Relaxed structures: amorphous Zr35Hf25La25Ti15 oxide

A learned potential made each cell by melting and quenching, and DFT then relaxed it at 0 K.

A cell of the glass, with its volume free (Hf9La8O64Ti5Zr12), relaxed in r2SCAN+rVV10:
98
Lattice="10.9513 0 0 0 10.9513 0 0 0 10.9513" pbc="T T T"
O 4.283 0.597 0.132
O 10.797 5.175 0.073
O 0.078 8.395 0.125
O 9.497 0.379 0.182
Ti 9.508 2.208 0.165
O 7.803 2.674 0.15
Hf 6.285 1.245 0.374
Ti 6.828 8.786 0.479
O 2.253 4.905 0.797
O 3.216 8.439 0.895
La 6.619 4.855 0.999
La 3.21 2.696 1.155
O 2.094 0.433 1.393
Hf 3.312 6.435 1.446
Zr 10.103 9.664 1.414
O 5.995 10.292 1.412
O 9.029 6.219 1.619
O 6.7 7.377 1.58
Zr 3.816 10.243 1.734
O 5.459 2.811 1.767
O 10.076 2.759 1.782
O 8.247 9.353 2.076
La 0.007 4.898 2.423
O 10.711 0.199 2.61
O 7.376 1.279 2.599
O 4.53 5.561 2.697
O 1.806 6.7 2.862
O 4.04 0.992 3.108
O 10.427 8.369 3.126
O 1.798 2.906 3.174
Zr 8.228 7.383 3.16
Zr 1.647 0.867 3.359
O 6.987 4.154 3.446
O 2.331 9.756 3.428
Zr 6.876 10.318 3.375
O 4.958 9.378 3.469
Zr 9.496 1.582 3.599
Hf 5.846 2.335 3.69
Hf 1.208 8.118 4.034
O 9.149 5.843 4.17
O 6.566 6.815 4.192
O 9.624 3.389 4.431
Hf 4.981 5.589 4.644
O 7.712 8.919 4.552
O 8.455 0.302 4.695
O 5.847 0.532 4.845
O 0.187 1.244 4.822
Ti 8.162 4.464 4.856
O 4.717 3.52 4.982
Zr 3.964 10.245 4.994
O 2.68 0.847 5.364
O 2.957 5.546 5.355
O 7.143 2.626 5.508
La 2.282 3.351 5.553
O 0.657 6.951 5.633
O 2.401 8.927 5.778
O 6.64 5.122 6.02
O 4.726 7.088 5.99
Zr 6.648 7.95 6.001
Hf 7.36 0.686 6.353
O 5.22 9.521 6.403
O 8.571 7.092 6.551
La 0.839 10.935 6.703
Hf 2.743 7.088 6.783
Hf 5.709 3.398 6.921
O 10.225 9.192 6.919
Ti 10.466 7.45 7.027
O 8.77 4.142 7.099
O 0.628 3.119 7.248
O 9.184 1.171 7.331
O 3.794 2.949 7.418
O 7.391 9.882 7.396
O 6.012 1.533 7.665
Ti 9.875 2.837 7.701
Zr 7.873 5.793 8.013
O 6.475 7.407 8.031
O 1.172 7.595 8.099
O 3.157 5.656 8.272
O 3.837 8.119 8.348
O 5.985 4.768 8.408
Zr 5.511 9.627 8.502
O 3.785 10.734 8.541
O 9.88 6.401 8.589
O 0.555 10.669 8.9
Hf 4.046 1.724 9.033
La 9.148 10.191 8.984
Zr 4.888 6.438 9.058
La 1.376 4.497 9.405
O 10.148 2.916 9.503
La 2.049 9.173 9.721
O 2.445 2.555 9.881
O 6.764 10.781 9.891
O 7.814 5.835 10.077
O 5.35 2.641 10.166
O 5.577 8.364 10.181
O 8.503 8.591 10.607
Zr 9.609 6.708 10.651
O 4.676 5.848 10.942

A cell of the glass, with its volume free (Hf8La10O65Ti5Zr12), relaxed in r2SCAN+rVV10:
100
Lattice="11.1071 0 0 0 11.1071 0 0 0 11.1071" pbc="T T T"
O 5.258 9.736 0.039
O 7.401 4.025 0.078
La 0.841 7.328 0.087
O 8.228 1.795 0.401
O 0.984 9.649 0.445
O 9.36 6.968 0.569
O 3.29 0.66 0.682
O 3.287 7.391 0.764
La 7.506 10.581 0.924
Zr 1.199 0.423 1.188
O 4.601 4.837 1.289
Zr 3.525 2.803 1.397
O 5.569 2.2 1.64
O 10.261 0.187 1.742
O 1.305 5.628 1.705
La 3.786 9.323 1.91
Zr 7.527 3.227 2.006
O 1.536 2.125 2.307
O 9.601 3.112 2.339
Hf 3.208 6.106 2.306
Ti 8.729 6.912 2.26
O 7.981 8.653 2.385
O 7.756 5.284 2.51
O 5.879 10.451 2.716
O 7.757 1.25 2.889
O 2.898 4.1 2.895
O 1.846 10.649 3.036
Ti 9.633 1.132 3.118
O 5.372 7.463 3.053
O 10.252 6.84 3.175
La 0.434 4.126 3.307
O 2.487 7.775 3.347
Hf 5.72 1.218 3.436
O 3.813 1.887 3.756
Hf 6.532 8.815 3.874
La 0.136 8.901 3.925
O 6.468 3.144 3.95
O 9.371 10.772 4.233
O 10.95 1.68 4.32
Zr 1.868 1.057 4.41
La 6.298 5.525 4.487
O 3.799 5.722 4.454
O 4.552 9.343 4.631
O 7.726 7.359 4.716
Hf 3.548 3.708 4.81
O 1.74 3.167 5.145
Zr 3.236 7.662 5.34
O 5.999 0.817 5.399
O 1.258 7.931 5.664
O 0.942 10.846 5.667
O 3.374 0.48 5.982
Hf 7.025 2.566 6.035
O 9.925 9.083 5.976
O 6.795 9.501 5.998
Zr 10.047 0.194 6.052
O 8.896 1.924 6.095
O 7.673 4.458 6.078
Ti 4.905 10.449 6.133
O 5.003 3.543 6.192
O 5.743 6.964 6.416
Ti 7.327 7.747 6.558
O 3.551 9.107 6.878
O 0.212 5.832 6.955
O 3.16 6.416 6.955
Zr 10.845 7.875 7.223
La 9.472 4.441 7.495
O 8.828 6.945 7.457
Hf 2.28 10.706 7.557
O 2.649 3.565 7.743
O 9.055 10.876 7.814
O 6.523 2.348 7.964
Zr 1.838 5.393 8.02
O 0.806 9.435 7.97
O 5.307 10.618 7.983
O 0.78 0.95 8.065
Zr 4.612 3.233 8.238
O 6.923 8.322 8.413
Zr 7.287 10.29 8.483
O 3.438 1.42 8.727
La 4.314 7.705 8.787
O 4.652 5.153 9.006
O 8.839 2.721 9.148
O 0.435 4.004 9.089
Hf 1.638 2.391 9.236
O 10.411 7.975 9.325
O 3.085 9.967 9.342
O 2.107 6.759 9.392
O 9.111 5.364 9.557
La 10.617 10.454 9.615
Zr 8.45 7.243 9.688
O 6.628 0.519 9.95
Ti 7.257 2.331 9.971
Zr 4.454 0.095 10.069
O 5.402 2.947 10.144
O 8.395 9.566 10.129
O 6.555 6.729 10.463
O 0.435 1.474 10.68
O 2.653 3.226 10.817
Hf 5.673 5.019 10.755
La 9.983 3.625 10.896

A cell of the glass, with its volume free (Hf9La8O64Ti5Zr12), relaxed in r2SCAN+rVV10:
98
Lattice="10.8522 0 0 0 10.8522 0 0 0 10.8522" pbc="T T T"
O 7.757 3.026 0.066
La 3.094 5.681 0.102
O 1.266 6.93 0.118
Zr 4.768 0.084 0.164
O 9.628 6.403 0.224
O 10.754 3.654 0.328
O 3.125 9.671 0.3
O 0.619 9.451 0.618
La 9.582 0.042 0.781
Hf 6.182 3.872 0.945
Hf 7.834 6.996 0.916
O 3.405 1.006 1.604
O 5.847 10.453 1.646
Zr 0.224 7.503 1.662
La 1.424 2.709 1.789
O 9.198 8.44 1.772
O 2.872 4.41 2.027
O 5.219 5.563 2.025
O 7.678 4.933 2.085
Zr 2.208 10.119 2.092
O 0.611 0.428 2.429
O 9.56 2.363 2.532
O 6.297 2.644 2.491
O 7.154 7.473 2.773
O 1.823 8.191 2.827
O 0.517 5.849 2.9
O 9.028 10.711 3.099
Ti 6.321 5.925 3.433
La 5.024 0.737 3.453
Zr 8.034 3.171 3.579
La 3.084 5.972 3.55
Hf 8.313 8.935 3.699
Ti 10.317 1.147 3.881
O 3.1 10.317 3.902
O 1.013 2.317 4.176
O 5.089 7.014 4.348
O 9.971 7.819 4.443
O 6.55 9.929 4.46
O 9.138 4.618 4.551
O 6.416 4.484 4.664
Zr 10.711 5.828 4.784
O 9.005 1.933 5.02
O 6.516 1.839 5.132
O 3.664 4.249 5.252
O 0.322 0.246 5.4
O 7.586 7.65 5.354
La 1.808 9.076 5.393
O 1.802 6.559 5.493
O 8.828 9.961 5.619
Ti 7.379 0.28 5.81
O 3.897 1.622 5.911
Zr 1.697 1.861 6.048
O 0.743 4.261 6.01
Zr 5.695 8.082 5.993
Zr 5.328 3.296 6.095
Ti 9.152 7.977 6.36
O 9.73 6.314 6.747
O 3.932 9.024 6.715
La 9.301 3.674 6.822
Zr 2.545 5.011 6.783
O 0.03 8.756 6.818
O 4.409 6.567 6.934
O 6.226 10.122 6.931
O 2.178 0.091 7.1
Zr 10.104 10.714 7.262
O 8.223 0.952 7.413
Hf 4.189 0.121 7.497
O 0.099 1.824 7.482
O 6.979 4.067 7.66
O 2.247 3.085 7.789
O 4.419 4.272 7.759
O 6.531 7.479 7.842
O 5.464 1.832 7.924
O 8.735 8.87 7.97
Ti 3.555 7.663 8.263
O 2.286 6.219 8.436
Zr 5.906 5.629 8.603
O 2.116 8.734 8.712
O 10.531 4.788 8.834
La 0.122 7.292 8.904
Hf 6.98 9.273 8.904
Zr 7.289 1.941 9.149
O 9.216 2.75 9.08
O 5.033 9.891 9.15
O 10.629 10.167 9.108
Hf 3.976 2.854 9.212
O 3.276 0.873 9.289
Hf 0.636 2.899 9.27
O 4.558 7.038 9.608
Hf 1.671 10.375 9.811
O 7.584 0.154 9.93
O 4.968 4.433 10.171
O 2.387 3.502 10.27
O 7.251 5.555 10.286
Hf 9.193 4.441 10.404
O 0.754 1.272 10.493
O 5.435 2.045 10.545
O 7.15 8.344 10.592

A cell of the glass, with its volume free (Hf8La8O64Ti6Zr12), relaxed in r2SCAN+rVV10:
98
Lattice="10.9572 0 0 0 10.9572 0 0 0 10.9572" pbc="T T T"
Hf 3.454 7.752 0.091
O 10.348 8.076 0.118
O 8.711 2.761 0.16
Ti 3.788 0.165 0.729
O 1.726 2.425 0.832
Ti 0.702 3.981 0.901
O 10.092 5.248 0.949
O 1.751 8.206 1.145
O 4.546 9.46 1.068
O 6.962 4.401 1.24
O 7.725 8.412 1.337
O 4.927 1.408 1.418
O 1.786 5.266 1.521
Hf 0.284 6.856 1.622
Hf 5.572 5.788 1.662
La 0.231 10.161 1.658
La 6.859 10.692 1.889
O 3.874 6.965 2.087
Zr 8.754 3.789 2.169
O 2.568 10.925 2.165
O 9.132 0.041 2.294
O 10.703 3.086 2.339
O 4.48 4.392 2.549
O 10.183 8.056 2.906
O 7.829 2.164 3.054
La 1.779 2.031 3.183
O 6.388 6.601 3.202
Zr 7.981 7.726 3.272
Zr 2.92 5.541 3.435
La 3.77 9.023 3.362
O 8.703 5.271 3.521
O 1.073 6.432 3.537
O 6.845 9.274 3.779
O 0.193 0.431 3.88
O 5.327 0.412 3.86
Ti 9.298 0.974 3.94
La 5.669 2.729 4.023
O 1.585 9.018 4.43
O 2.681 3.797 4.544
O 3.566 6.789 4.83
Zr 10.953 7.545 4.907
O 9.664 2.514 5.013
O 8.859 7.396 5.098
O 8.597 10.769 5.088
O 2.473 1.135 5.301
O 6.864 4.227 5.423
Zr 6.252 10.507 5.447
O 4.642 9.133 5.51
Hf 8.517 5.367 5.59
O 10.574 5.62 5.723
Zr 1.184 10.553 5.689
O 6.772 1.511 5.974
O 10.701 9.053 6.329
Zr 2.808 2.826 6.449
O 4.728 2.983 6.51
Zr 3.546 7.839 6.535
O 10.658 0.576 6.722
O 0.704 3.329 6.728
O 1.557 7.133 6.715
Ti 10.11 2.384 6.769
O 7.382 9.504 6.93
Ti 9.154 10.014 6.983
Zr 6.662 3.11 7.172
O 8.776 3.815 7.204
O 7.598 6.349 7.207
O 2.404 9.683 7.162
Hf 0.85 5.339 7.26
O 5.115 10.844 7.384
O 2.768 4.697 7.498
O 4.713 6.871 7.843
O 8.544 0.424 8.077
O 2.395 1.537 8.096
O 10.696 6.157 8.621
Ti 6.547 6.677 8.552
Hf 3.489 10.793 8.592
O 5.984 4.686 8.722
O 9.48 9.075 8.668
Zr 6.656 10.579 8.686
O 10.295 2.288 8.771
La 0.717 8.298 8.854
O 7.008 2.005 8.962
Hf 3.892 5.231 9.1
O 6.597 8.558 9.212
O 3.199 8.998 9.5
La 9.204 4.637 9.575
Zr 1.25 1.957 9.802
O 2.442 6.502 9.782
Hf 9.06 1.193 9.94
O 5.03 0.266 9.951
O 3.718 3.492 9.966
O 0.649 3.946 10.034
O 7.856 6.491 9.955
O 2.476 0.364 10.366
Zr 8.404 8.404 10.391
O 7.852 10.568 10.541
O 10.826 0.526 10.602
La 5.745 2.833 10.684
O 4.956 6.34 10.685

A cell of the glass, with its volume free (Hf9La8O64Ti5Zr12), relaxed in r2SCAN+rVV10:
98
Lattice="10.8459 0 0 0 10.8459 0 0 0 10.8459" pbc="T T T"
Zr 8.952 3.85 0.248
O 1.807 3.904 0.176
O 4.03 8.953 0.298
Zr 0.662 5.81 0.463
Ti 8.662 0.362 0.625
Hf 1.114 2.067 0.58
O 4.773 6.147 0.566
La 6.376 8.189 0.62
O 9.414 6.144 0.693
O 2.718 0.976 1.017
O 9.802 1.948 0.952
O 0.746 7.86 1.216
Zr 3.178 7.447 1.434
O 9.758 9.99 1.405
O 7.563 1.026 2.005
O 7.919 4.073 2.037
O 10.574 4.47 2.081
La 5.6 4.714 2.225
O 4.956 1.886 2.302
O 2.236 5.672 2.382
O 7.283 6.909 2.537
O 6.243 9.692 2.485
O 1.102 2.284 2.59
Hf 8.96 5.825 2.638
O 4.768 7.183 2.883
Zr 3.048 1.379 3.012
O 2.547 8.412 3.108
Ti 6.136 0.654 3.278
La 9.047 2.312 3.398
Hf 1.239 4.228 3.524
La 0.313 9.068 3.49
O 10.255 6.864 3.748
O 4.384 0.105 3.964
Zr 6.449 8.316 3.997
O 2.799 3.033 4.2
O 1.859 0.177 4.314
O 6.718 2.09 4.334
O 4.478 4.949 4.259
O 8.491 8.787 4.312
Zr 3.318 6.897 4.415
O 10.003 0.423 4.52
O 8.695 4.931 4.547
O 10.75 3.184 4.905
O 6.977 10.587 5.045
O 1.847 5.379 5.056
O 4.767 8.389 5.244
O 7.045 6.982 5.47
Zr 9.092 7.134 5.476
O 2.214 8.311 5.542
Hf 3.389 9.99 5.491
Zr 0.797 1.351 5.732
Ti 3.579 4.223 5.653
O 10.419 8.662 5.866
Hf 8.93 10.125 5.9
Hf 6.426 1.372 6.288
O 4.766 2.895 6.267
Hf 9.203 4.091 6.296
O 3.742 6.002 6.38
O 8.265 2.301 6.546
O 4.821 0.136 6.615
O 2.278 0.302 6.791
O 2.115 2.86 6.805
O 10.083 5.899 6.859
O 10.413 0.36 6.992
La 1.471 7.087 7.345
La 5.513 7.198 7.279
O 8.347 8.452 7.396
O 10.458 3.072 7.527
O 7.683 4.777 7.525
O 7.807 0.127 7.595
Zr 3.671 1.612 7.64
O 3.409 8.338 8.129
Zr 9.434 1.456 8.391
O 5.786 1.965 8.36
O 2.197 5.196 8.509
Hf 1.248 3.493 8.649
O 5.076 5.231 8.624
Zr 6.497 3.816 8.904
Ti 7.742 9.532 8.898
La 8.899 6.4 8.968
O 6.216 8.57 9.081
O 3.839 0.177 9.189
O 3.163 2.806 9.234
O 0.437 1.783 9.545
O 0.127 7.218 9.519
Ti 3.154 9.415 9.543
O 8.155 2.496 9.723
O 9.459 10.659 9.705
O 1.392 9.693 9.822
O 10.473 4.509 9.867
Zr 3.687 4.89 10.034
O 8.58 8.37 10.188
O 7.509 4.986 10.251
O 2.449 6.505 10.611
Hf 10.613 8.898 10.604
O 7.068 10.562 10.593
La 5.104 1.231 10.8
O 5.242 3.568 10.763

A cell of the glass, with its volume free (Hf9La10O67Ti5Zr12), relaxed in r2SCAN+rVV10:
103
Lattice="11.2672 0 0 0 11.2672 0 0 0 11.2672" pbc="T T T"
O 6.256 4.394 0.091
O 4.95 9.359 0.232
La 0.724 10.202 0.206
O 5.05 1.932 0.333
O 10.379 0.578 0.378
Hf 2.339 6.617 0.394
Zr 4.259 4.047 0.836
O 9.047 5.966 0.842
O 11.248 3.422 0.86
O 10.001 8.332 1.043
Ti 9.99 2.145 1.174
O 0.538 6.161 1.272
O 2.781 2.682 1.54
O 7.342 9.802 1.534
O 2.974 10.985 1.645
O 8.124 2.237 1.782
Hf 4.059 9.236 1.948
O 2.858 5.363 1.974
La 6.88 6.038 2.067
Ti 10.329 6.476 2.142
O 2.322 8.243 2.063
Ti 3.343 1.304 2.487
La 6.73 0.528 2.697
O 5.137 4.556 2.659
O 4.922 7.523 2.743
O 0.261 10.242 2.661
La 1.107 3.894 2.876
O 10.748 1.998 3.031
La 9.117 9.43 3.064
O 4.903 1.858 3.238
O 10.296 5.08 3.268
O 4.933 10.115 3.452
O 7.606 7.665 3.626
O 10.669 7.702 3.663
Zr 1.17 8.598 3.692
O 2.145 1.555 3.842
O 7.349 4.601 3.847
Zr 3.72 5.968 3.831
Hf 0.345 0.444 4.15
Zr 6.022 8.614 4.41
Zr 5.785 3.42 4.456
La 9.114 3.372 4.488
O 2.011 6.855 4.478
O 7.345 10.268 4.544
O 9.742 11.234 4.542
O 7.266 1.872 4.557
O 3.509 4.126 4.588
O 1.379 10.057 4.987
O 4.959 6.865 5.218
O 0.9 3.742 5.302
Hf 2.75 2.391 5.742
Hf 8.267 0.317 5.942
O 0.766 1.239 6.06
O 4.769 2.619 6.075
La 0.321 6.275 6.284
O 5.508 9.19 6.323
O 3.369 0.473 6.427
O 6.905 4.09 6.372
O 9.754 4.578 6.512
O 9.411 1.87 6.59
O 6.6 0.797 7.013
O 9.195 7.268 7.001
Zr 11.191 2.987 7.056
Zr 4.492 7.463 7.194
O 0.335 8.467 7.18
Zr 8.068 5.632 7.26
O 2.931 6.156 7.319
Zr 4.992 10.947 7.302
O 9.017 10.368 7.357
La 1.42 10.575 7.369
O 2.257 2.969 7.559
Zr 5.92 2.926 7.749
O 6.296 6.638 7.709
O 3.399 9.293 7.794
O 0.594 4.815 8.048
Hf 9.922 8.747 8.222
Hf 2.65 4.627 8.628
O 4.637 1.466 8.7
O 4.878 4.464 8.673
O 10.976 2.394 8.934
O 7.313 2.493 9.094
O 7.974 5.319 9.191
O 5.586 10.189 9.184
O 11.104 10.254 9.236
La 9.363 0.817 9.271
O 4.586 7.487 9.286
O 10.182 7.155 9.681
Zr 5.984 5.993 9.757
Hf 3.796 9.293 9.781
O 8.6 9.221 9.936
O 2.775 11.166 10.041
Ti 3.772 1.531 10.232
La 10.627 4.604 10.187
O 1.707 5.47 10.228
O 3.142 3.221 10.266
O 9.144 2.84 10.842
O 2.258 8.437 10.764
Hf 6.886 9.811 10.826
O 7.37 0.464 10.893
O 7.031 7.418 10.984
Ti 9.001 7.571 10.957
Zr 7.164 2.527 11.088
O 4.244 5.893 11.209
